Relaxed crystal structures

ScNi2Ge2Si (I4/mmm), relaxed in r2SCAN:
{"group": "I4/mmm", "cell": {"a": 3.916, "c": 23.477}, "sites": [["Sc", "4e", 0, 0, 0.1561], ["Ni", "4d", 0, 0.5, 0.25], ["Ni", "4e", 0, 0, 0.3961], ["Ge", "8g", 0, 0.5, 0.0532], ["Si", "4e", 0, 0, 0.3017]]}

CoNiGaGe (P21), relaxed in r2SCAN:
{"group": "P2_1", "cell": {"a": 4.58, "b": 4.582, "c": 4.618, "beta": 89.05}, "sites": [["Co", "2a", 0.1494, 0.14, 0.892], ["Ni", "2a", 0.3663, 0.8604, 0.3884], ["Ga", "2a", 0.8502, 0.8408, 0.5912], ["Ge", "2a", 0.6669, 0.1565, 0.0897]]}

MoNi3Ge4 (Pm), relaxed in r2SCAN:
{"group": "Pm", "cell": {"a": 5.591, "b": 3.288, "c": 6.169, "beta": 90.15}, "sites": [["Mo", "1a", 0.005, 0, 0.19], ["Ni", "1b", 0.4869, 0.5, 0.6941], ["Ni", "1b", 0.9967, 0.5, 0.8079], ["Ni", "1a", 0.4966, 0, 0.3018], ["Ge", "1a", 0.1878, 0, 0.5793], ["Ge", "1b", 0.3191, 0.5, 0.0612], ["Ge", "1b", 0.7911, 0.5, 0.4359], ["Ge", "1a", 0.687, 0, 0.9093]]}

TcNi3Ge4 (Pm), relaxed in r2SCAN:
{"group": "Pm", "cell": {"a": 5.497, "b": 3.3, "c": 6.118, "beta": 90.01}, "sites": [["Tc", "1a", 0.005, 0, 0.19], ["Ni", "1b", 0.4926, 0.5, 0.6954], ["Ni", "1b", 1.0016, 0.5, 0.802], ["Ni", "1a", 0.5041, 0, 0.3014], ["Ge", "1a", 0.19, 0, 0.5729], ["Ge", "1b", 0.3156, 0.5, 0.0678], ["Ge", "1b", 0.802, 0.5, 0.4346], ["Ge", "1a", 0.693, 0, 0.9131]]}

LaNiGaGe (Cmcm), relaxed in LDA:
{"group": "Cmcm", "cell": {"a": 4.206, "b": 16.804, "c": 4.164}, "sites": [["La", "4c", 0, 0.1077, 0.25], ["Ni", "4c", 0, 0.321, 0.25], ["Ge", "4c", 0, 0.4563, 0.25], ["Ga", "4c", 0, 0.7496, 0.25]]}

La2Ni2GaGe3 (Amm2), relaxed in LDA:
{"group": "Amm2", "cell": {"a": 4.163, "b": 4.213, "c": 16.702}, "sites": [["La", "2a", 0, 0, 0.108], ["La", "2b", 0.5, 0, 0.8917], ["Ni", "2a", 0, 0, 0.3188], ["Ni", "2b", 0.5, 0, 0.6804], ["Ge", "2a", 0, 0, 0.4559], ["Ge", "2b", 0.5, 0, 0.5433], ["Ga", "2a", 0, 0, 0.7497], ["Ge", "2b", 0.5, 0, 0.2501]]}

LaNiGeSi (Cmcm), relaxed in LDA:
{"group": "Cmcm", "cell": {"a": 4.147, "b": 16.558, "c": 4.109}, "sites": [["La", "4c", 0, 0.1096, 0.25], ["Ni", "4c", 0, 0.3142, 0.25], ["Ge", "4c", 0, 0.456, 0.25], ["Si", "4c", 0, 0.7499, 0.25]]}

YNiGeSi (Cmcm), relaxed in r2SCAN:
{"group": "Cmcm", "cell": {"a": 4.015, "b": 16.657, "c": 4.013}, "sites": [["Y", "4c", 0, 0.1096, 0.25], ["Ni", "4c", 0, 0.3178, 0.25], ["Ge", "4c", 0, 0.4565, 0.25], ["Si", "4c", 0, 0.7496, 0.25]]}
